Relaxed structures from a DFT study of C on As's site at the As core of the 30° Shockley partial in GaAs (F-43m)

They can include metastable forms and reference structures, such as a clean host or a free molecule. Learned potentials proposed many of the starting structures, and made any amorphous part.

The defect in the dipole's cell (As287CGa288), relaxed in r2SCAN:
576
Lattice="21.4436 -19.6645 0.9696 20.3312 19.6645 -0.8532 0 0 16.0337" pbc="T T T"
As 12.496 9.405 -0.361
Ga 28.736 10.253 -0.287
As 17.171 6.092 -0.185
As 24.151 6.125 -0.154
Ga 19.491 6.917 -0.153
Ga 26.459 6.946 -0.206
As 19.48 9.379 -0.166
As 26.437 9.401 -0.211
Ga 14.829 10.212 -0.235
Ga 21.797 10.198 -0.161
As 14.857 12.675 -0.207
Ga 24.117 13.476 -0.153
As 21.906 2.85 -0.072
Ga 17.204 3.623 -0.117
Ga 24.212 3.67 -0.098
As 21.805 12.657 -0.125
Ga 17.187 13.486 -0.136
As 24.147 15.932 -0.078
Ga 22.007 0.396 0.046
As 17.255 15.945 -0.048
Ga 19.587 16.778 -0.023
Ga 14.818 0.263 0.067
Ga 26.86 -2.861 0.237
C 12.944 -0.449 0.155
Ga 12.984 -2.492 0.261
As 29.297 -6.942 0.403
As 31.643 -3.587 0.395
Ga 10.762 -6.229 0.468
Ga 31.625 -6.071 0.496
As 10.845 -3.812 0.473
As 8.42 -6.972 0.594
Ga 6.115 -2.901 0.716
Ga 33.999 -2.809 0.86
As 6.181 -0.427 0.852
Ga 3.938 0.44 0.966
As 41.23 -0.421 1.099
Ga 38.939 0.415 1.162
As 4.234 2.885 1.202
As 34.164 -0.365 1.283
Ga 6.601 3.681 1.261
As 6.647 6.14 1.37
Ga 34.489 3.753 1.505
As 34.527 6.195 1.537
Ga 8.998 6.913 1.556
Ga 11.331 10.249 1.617
As 11.452 2.726 1.653
As 32.191 2.996 1.676
As 13.687 6.123 1.719
Ga 29.908 7.005 1.671
As 29.894 9.445 1.693
As 9.65 -0.619 1.762
Ga 11.956 0.255 1.777
Ga 13.729 3.663 1.778
Ga 27.676 3.68 1.85
As 27.622 6.137 1.789
Ga 16.011 6.934 1.801
Ga 22.984 6.932 1.85
As 16 9.395 1.781
As 22.96 9.387 1.839
Ga 18.322 10.208 1.834
Ga 25.27 10.203 1.8
As 25.268 12.655 1.832
As 18.413 2.848 1.907
As 25.378 2.855 1.91
Ga 20.726 3.661 1.917
As 20.671 6.116 1.858
As 18.341 12.668 1.871
Ga 20.66 13.486 1.889
As 23.208 -0.421 2.047
As 30.041 -0.41 1.954
Ga 18.5 0.397 2.041
Ga 25.511 0.4 2.009
As 20.715 15.944 1.974
Ga 23.034 16.774 1.954
As 16.192 -0.418 2.059
As 18.733 -16.784 2.209
Ga 21.047 -15.955 2.174
As 21.037 -3.683 2.189
As 14.07 -3.623 2.233
Ga 16.379 -2.856 2.224
Ga 23.349 -2.872 2.192
As 21.11 -13.5 2.253
Ga 16.498 -12.658 2.312
Ga 23.433 -12.684 2.262
As 16.5 -10.206 2.334
As 23.453 -10.227 2.291
Ga 18.811 -9.397 2.291
Ga 25.779 -9.417 2.334
As 25.769 -6.959 2.308
As 18.786 -6.946 2.273
Ga 14.137 -6.086 2.323
Ga 21.098 -6.136 2.258
As 28.052 -3.682 2.285
Ga 30.372 -2.823 2.321
Ga 28.096 -6.14 2.379
Ga 9.573 -3.001 2.388
Ga 32.168 0.655 2.38
As 30.455 -10.27 2.485
Ga 11.877 -9.42 2.464
As 11.862 -6.978 2.492
As 32.794 -6.937 2.536
Ga 7.241 -6.193 2.61
As 7.265 -3.752 2.667
Ga 7.547 0.408 2.738
Ga 35.135 -6.152 2.755
As 35.192 -3.692 2.843
Ga 37.547 -2.889 2.934
As 2.849 -0.424 2.97
Ga 0.563 0.422 3.033
As 37.792 -0.434 3.148
Ga 35.507 0.369 3.249
As 7.812 2.822 3.257
As 35.618 2.86 3.461
Ga 10.205 3.527 3.583
As 10.179 6.031 3.583
Ga 33.379 7 3.56
As 12.495 9.398 3.649
Ga 31.083 3.85 3.69
As 31.05 6.266 3.679
Ga 12.494 6.92 3.697
Ga 28.737 10.231 3.717
As 14.919 2.841 3.836
As 28.84 2.861 3.842
As 17.185 6.12 3.824
Ga 26.46 6.948 3.798
As 19.488 9.391 3.84
As 26.432 9.4 3.795
Ga 14.826 10.213 3.773
Ga 21.805 10.208 3.847
As 14.847 12.68 3.804
As 21.906 2.85 3.931
Ga 17.236 3.662 3.893
Ga 24.21 3.666 3.907
As 24.154 6.122 3.851
Ga 19.505 6.933 3.856
As 21.819 12.667 3.881
Ga 17.178 13.486 3.877
Ga 24.134 13.488 3.853
As 24.19 15.948 3.927
As 19.726 -0.416 4.042
Ga 22.029 0.397 4.033
Ga 28.91 0.379 3.978
As 17.237 15.945 3.972
Ga 19.566 16.776 3.99
As 12.728 -0.437 4.108
As 26.623 -0.424 4.056
Ga 15.049 0.386 4.077
As 22.192 -16.781 4.173
Ga 17.579 -15.957 4.229
Ga 24.525 -15.954 4.182
As 17.568 -3.686 4.213
As 24.528 -3.692 4.22
Ga 19.866 -2.866 4.181
As 17.64 -13.497 4.299
As 24.591 -13.498 4.27
Ga 19.953 -12.679 4.264
Ga 26.926 -12.69 4.332
As 19.966 -10.222 4.292
Ga 15.342 -9.382 4.342
Ga 22.284 -9.409 4.291
As 22.266 -6.955 4.272
As 15.311 -6.928 4.317
Ga 17.624 -6.134 4.278
Ga 24.587 -6.146 4.296
Ga 12.961 -2.868 4.28
Ga 26.847 -2.87 4.254
As 13.049 -10.229 4.435
As 26.955 -10.227 4.353
As 29.301 -6.94 4.41
As 31.66 -3.585 4.4
Ga 29.292 -9.416 4.461
Ga 10.675 -6.123 4.486
Ga 31.631 -6.07 4.502
As 10.649 -3.65 4.492
As 8.388 -6.988 4.601
Ga 6.182 -2.899 4.716
As 6.436 -0.437 4.807
Ga 34.04 -2.846 4.853
Ga 4.109 0.415 4.933
Ga 32.252 0.65 4.864
As 41.16 -0.422 5.126
Ga 38.871 0.419 5.204
As 4.26 2.872 5.201
As 34.379 -0.43 5.279
Ga 6.613 3.67 5.258
As 6.656 6.132 5.365
Ga 34.51 3.758 5.484
As 34.534 6.199 5.545
Ga 9.004 6.904 5.549
As 32.227 2.977 5.639
Ga 11.331 10.248 5.625
As 11.394 2.775 5.715
As 13.678 6.106 5.733
Ga 29.901 7.008 5.71
As 29.889 9.444 5.713
Ga 13.731 3.639 5.81
Ga 27.666 3.682 5.828
As 27.614 6.138 5.797
Ga 16.007 6.93 5.812
As 15.997 9.392 5.788
As 22.959 9.386 5.847
Ga 18.323 10.205 5.841
Ga 25.268 10.197 5.811
As 25.259 12.647 5.846
As 30.238 -0.352 5.949
As 18.431 2.854 5.914
As 25.369 2.853 5.918
Ga 20.74 3.667 5.926
As 20.678 6.121 5.866
Ga 22.989 6.932 5.856
As 18.344 12.664 5.875
Ga 20.664 13.486 5.892
Ga 23.04 16.781 5.947
Ga 18.582 0.403 6.039
Ga 25.469 0.398 6.043
As 20.722 15.944 5.971
As 16.294 -0.422 6.061
As 23.176 -0.423 6.067
As 18.719 -16.781 6.222
Ga 21.038 -15.952 6.186
As 21.033 -3.684 6.201
Ga 16.408 -2.872 6.21
Ga 23.345 -2.874 6.203
Ga 11.645 0.369 6.223
As 21.105 -13.497 6.263
Ga 16.502 -12.652 6.315
Ga 23.428 -12.677 6.272
As 16.498 -10.201 6.341
As 23.453 -10.22 6.3
Ga 18.811 -9.399 6.302
Ga 25.782 -9.41 6.345
As 18.783 -6.948 6.286
As 25.777 -6.95 6.316
Ga 14.161 -6.151 6.342
Ga 21.095 -6.137 6.268
As 14.116 -3.703 6.277
As 28.075 -3.663 6.29
Ga 30.4 -2.787 6.32
Ga 11.876 -9.436 6.441
As 11.865 -6.997 6.434
Ga 28.107 -6.128 6.387
As 30.459 -10.277 6.487
As 32.791 -6.937 6.546
Ga 7.231 -6.211 6.63
Ga 9.533 -3.007 6.616
As 7.232 -3.772 6.712
Ga 35.13 -6.151 6.775
As 35.177 -3.689 6.878
As 2.882 -0.416 6.911
Ga 7.364 0.426 6.945
Ga 37.527 -2.877 6.955
Ga 0.591 0.422 6.991
As 9.532 -0.615 7.249
As 37.71 -0.416 7.203
Ga 35.412 0.446 7.338
As 7.767 2.847 7.29
As 35.6 2.906 7.482
Ga 10.161 3.586 7.639
As 10.162 6.068 7.608
Ga 33.37 7 7.568
Ga 31.084 3.73 7.677
As 31.068 6.182 7.678
Ga 12.494 6.923 7.71
As 12.496 9.401 7.657
Ga 28.723 10.227 7.729
As 28.81 2.884 7.84
As 17.192 6.129 7.833
Ga 26.454 6.936 7.811
As 26.425 9.388 7.806
Ga 14.829 10.211 7.782
As 14.856 12.674 7.81
Ga 28.99 0.438 7.913
As 14.946 2.848 7.854
As 21.907 2.849 7.945
Ga 17.257 3.675 7.899
Ga 24.212 3.667 7.919
As 24.148 6.121 7.863
Ga 19.511 6.938 7.864
As 19.487 9.393 7.85
Ga 21.803 10.206 7.856
As 21.806 12.662 7.891
Ga 17.187 13.486 7.881
Ga 24.117 13.478 7.863
As 24.143 15.932 7.939
As 26.687 -0.411 8.033
As 17.255 15.945 7.969
Ga 19.586 16.779 7.994
As 19.718 -0.416 8.082
Ga 15.209 0.407 8.072
Ga 22.018 0.396 8.062
As 22.2 -16.781 8.172
Ga 24.533 -15.957 8.181
Ga 17.578 -15.948 8.246
As 17.56 -3.684 8.228
As 24.537 -3.683 8.226
Ga 19.863 -2.867 8.195
As 12.961 -0.455 8.16
As 17.636 -13.488 8.312
As 24.595 -13.501 8.269
Ga 19.951 -12.677 8.276
Ga 26.933 -12.701 8.335
As 19.968 -10.221 8.303
Ga 22.285 -9.406 8.301
As 22.269 -6.95 8.28
Ga 17.618 -6.136 8.29
Ga 24.591 -6.14 8.303
Ga 12.991 -2.914 8.299
Ga 26.858 -2.861 8.254
As 13.028 -10.216 8.447
As 26.957 -10.235 8.359
Ga 15.337 -9.403 8.361
As 15.31 -6.954 8.351
As 29.299 -6.948 8.419
As 31.643 -3.588 8.412
Ga 29.294 -9.428 8.468
Ga 10.733 -6.301 8.485
Ga 31.625 -6.073 8.513
As 10.759 -3.894 8.491
As 8.394 -7.005 8.61
Ga 6.108 -2.901 8.734
Ga 33.999 -2.809 8.876
As 6.15 -0.429 8.875
Ga 3.913 0.441 8.983
As 41.231 -0.421 9.116
Ga 38.94 0.416 9.178
As 4.23 2.884 9.222
As 34.164 -0.365 9.3
Ga 6.598 3.679 9.29
As 6.645 6.138 9.39
Ga 34.489 3.753 9.523
As 34.526 6.196 9.556
Ga 8.996 6.905 9.586
Ga 11.331 10.246 9.636
As 11.436 2.796 9.716
As 32.19 2.996 9.693
As 13.689 6.122 9.742
Ga 29.907 6.999 9.69
As 29.891 9.437 9.71
As 9.592 -0.625 9.783
Ga 13.751 3.661 9.827
As 27.62 6.134 9.807
Ga 16.014 6.94 9.823
As 16 9.399 9.8
Ga 25.27 10.202 9.819
As 25.264 12.653 9.849
As 18.427 2.854 9.93
As 25.377 2.853 9.928
Ga 20.737 3.667 9.938
Ga 27.675 3.677 9.868
As 20.676 6.121 9.877
Ga 22.988 6.934 9.868
As 22.96 9.388 9.857
Ga 18.324 10.21 9.853
As 18.341 12.669 9.889
Ga 20.661 13.487 9.907
As 30.04 -0.409 9.97
Ga 25.506 0.399 10.03
As 20.715 15.945 9.991
Ga 23.032 16.775 9.972
As 16.273 -0.416 10.133
As 23.202 -0.42 10.074
Ga 11.776 0.386 10.134
Ga 18.567 0.403 10.089
As 18.733 -16.783 10.225
Ga 21.047 -15.955 10.191
As 21.038 -3.681 10.211
Ga 16.407 -2.867 10.233
Ga 23.351 -2.871 10.211
As 21.11 -13.499 10.269
Ga 16.496 -12.654 10.334
Ga 23.432 -12.684 10.279
As 23.452 -10.227 10.307
Ga 18.81 -9.399 10.31
As 25.768 -6.958 10.324
As 18.785 -6.947 10.295
Ga 21.098 -6.135 10.277
As 14.116 -3.7 10.319
As 28.051 -3.683 10.301
Ga 30.371 -2.823 10.338
As 16.496 -10.202 10.361
Ga 25.779 -9.416 10.351
Ga 14.156 -6.149 10.369
Ga 28.096 -6.141 10.394
Ga 9.566 -3.011 10.429
Ga 32.167 0.655 10.396
As 30.456 -10.275 10.506
Ga 11.876 -9.433 10.484
As 11.862 -6.993 10.513
As 32.794 -6.939 10.552
Ga 7.237 -6.199 10.63
As 7.257 -3.756 10.684
Ga 35.135 -6.153 10.772
Ga 7.505 0.41 10.766
As 35.192 -3.692 10.86
Ga 37.548 -2.89 10.951
As 2.844 -0.424 10.995
Ga 0.559 0.421 11.054
As 37.794 -0.434 11.165
Ga 35.508 0.369 11.266
As 7.816 2.82 11.283
As 35.618 2.859 11.479
As 10.175 6.035 11.627
Ga 33.379 7 11.581
Ga 10.211 3.53 11.681
Ga 31.083 3.85 11.708
As 31.05 6.266 11.698
Ga 12.493 6.918 11.723
As 12.495 9.397 11.667
Ga 28.737 10.23 11.735
As 17.185 6.12 11.843
Ga 26.461 6.948 11.817
As 26.432 9.4 11.813
Ga 14.825 10.213 11.793
As 14.847 12.68 11.822
As 14.92 2.841 11.877
As 28.84 2.862 11.86
Ga 17.237 3.661 11.913
Ga 24.211 3.666 11.927
As 24.154 6.122 11.871
Ga 19.505 6.933 11.874
As 19.488 9.391 11.859
Ga 21.805 10.208 11.865
As 21.819 12.667 11.899
Ga 17.178 13.486 11.896
Ga 24.134 13.488 11.872
As 24.189 15.947 11.944
Ga 28.91 0.38 11.996
As 21.907 2.85 11.954
As 17.237 15.945 11.989
Ga 19.566 16.775 12.009
As 19.726 -0.414 12.106
As 26.623 -0.424 12.075
Ga 15.057 0.386 12.119
Ga 22.029 0.398 12.07
As 22.19 -16.781 12.19
Ga 17.579 -15.957 12.246
Ga 24.522 -15.953 12.202
As 17.57 -3.683 12.239
As 24.528 -3.692 12.238
Ga 19.868 -2.865 12.205
As 17.64 -13.497 12.318
As 24.59 -13.498 12.287
Ga 19.953 -12.679 12.282
As 19.966 -10.222 12.311
Ga 22.284 -9.409 12.308
As 22.266 -6.954 12.289
Ga 17.624 -6.132 12.301
Ga 24.587 -6.146 12.313
Ga 12.961 -2.871 12.321
Ga 26.848 -2.87 12.271
As 12.741 -0.434 12.288
Ga 26.925 -12.689 12.352
As 26.955 -10.226 12.369
Ga 15.342 -9.379 12.379
As 15.311 -6.925 12.38
As 29.301 -6.938 12.426
As 31.66 -3.585 12.416
As 13.049 -10.229 12.459
Ga 29.291 -9.414 12.478
Ga 10.674 -6.123 12.503
Ga 31.631 -6.069 12.518
As 10.648 -3.649 12.521
As 8.388 -6.989 12.619
Ga 6.181 -2.901 12.739
As 6.435 -0.439 12.841
Ga 34.04 -2.846 12.87
Ga 32.253 0.65 12.88
Ga 4.11 0.415 12.958
As 41.161 -0.423 13.147
Ga 38.871 0.418 13.222
As 4.26 2.873 13.219
As 34.379 -0.431 13.295
Ga 6.614 3.67 13.281
As 6.655 6.134 13.384
Ga 34.51 3.758 13.501
As 34.535 6.199 13.564
Ga 8.999 6.919 13.578
Ga 11.331 10.252 13.642
As 32.228 2.976 13.657
Ga 29.903 7.014 13.728
As 29.892 9.452 13.732
As 11.425 2.657 13.781
Ga 27.668 3.685 13.846
As 13.675 6.099 13.752
As 27.617 6.142 13.815
Ga 16 6.922 13.832
As 15.996 9.386 13.807
Ga 25.268 10.198 13.83
As 18.42 2.849 13.936
As 25.372 2.854 13.937
Ga 13.702 3.63 13.853
Ga 20.731 3.661 13.947
As 20.673 6.116 13.885
Ga 22.985 6.93 13.875
As 22.958 9.384 13.865
Ga 18.32 10.202 13.86
As 25.261 12.647 13.865
As 18.343 12.662 13.893
Ga 20.663 13.484 13.91
As 30.24 -0.353 13.965
As 20.723 15.943 13.989
Ga 23.042 16.78 13.966
As 16.213 -0.41 14.147
As 23.182 -0.423 14.094
Ga 18.519 0.399 14.09
Ga 25.474 0.399 14.064
As 18.719 -16.782 14.238
Ga 21.037 -15.953 14.203
As 21.033 -3.684 14.224
Ga 16.388 -2.853 14.219
Ga 23.345 -2.874 14.223
As 21.105 -13.497 14.28
Ga 16.503 -12.655 14.336
Ga 23.428 -12.677 14.29
As 23.454 -10.22 14.316
Ga 18.812 -9.396 14.321
As 18.784 -6.945 14.308
As 25.777 -6.949 14.333
Ga 21.097 -6.137 14.287
As 28.076 -3.662 14.306
Ga 30.401 -2.787 14.336
As 16.502 -10.204 14.367
Ga 25.782 -9.409 14.362
Ga 14.141 -6.087 14.39
Ga 28.107 -6.126 14.402
As 14.084 -3.625 14.355
As 30.455 -10.266 14.507
Ga 11.877 -9.423 14.461
As 11.865 -6.982 14.455
As 32.791 -6.935 14.563
Ga 11.863 0.229 14.588
Ga 7.234 -6.208 14.65
As 7.236 -3.773 14.73
Ga 9.535 -3.001 14.66
Ga 35.13 -6.15 14.792
As 35.177 -3.688 14.895
As 2.887 -0.417 14.934
Ga 37.527 -2.877 14.972
Ga 0.596 0.422 15.011
Ga 7.408 0.438 14.961
As 37.709 -0.416 15.22
As 9.571 -0.616 15.294
As 7.788 2.859 15.303
Ga 35.411 0.445 15.355
As 35.601 2.905 15.499
Ga 10.2 3.584 15.646
As 10.166 6.068 15.619
Ga 33.371 7.004 15.585
Ga 31.085 3.732 15.693
As 31.07 6.185 15.695
Ga 12.492 6.929 15.723
Ga 28.996 0.439 15.93
As 14.895 2.766 15.869
As 28.813 2.885 15.857
As 19.705 -0.417 16.1
As 26.694 -0.411 16.05
As 22.2 -16.782 16.189
Ga 24.532 -15.957 16.198
As 17.543 -3.671 16.245
As 24.539 -3.685 16.244
Ga 19.848 -2.869 16.212
Ga 17.58 -15.952 16.262
As 17.639 -13.493 16.329
As 24.594 -13.501 16.287
Ga 19.952 -12.677 16.293
As 19.97 -10.221 16.319
Ga 22.288 -9.407 16.318
As 22.271 -6.951 16.297
Ga 17.614 -6.12 16.307
Ga 24.593 -6.14 16.32
Ga 26.932 -12.699 16.352
As 26.956 -10.234 16.376
Ga 15.334 -9.39 16.378
As 15.306 -6.937 16.368
As 13.028 -10.21 16.464
Ga 29.291 -9.419 16.486
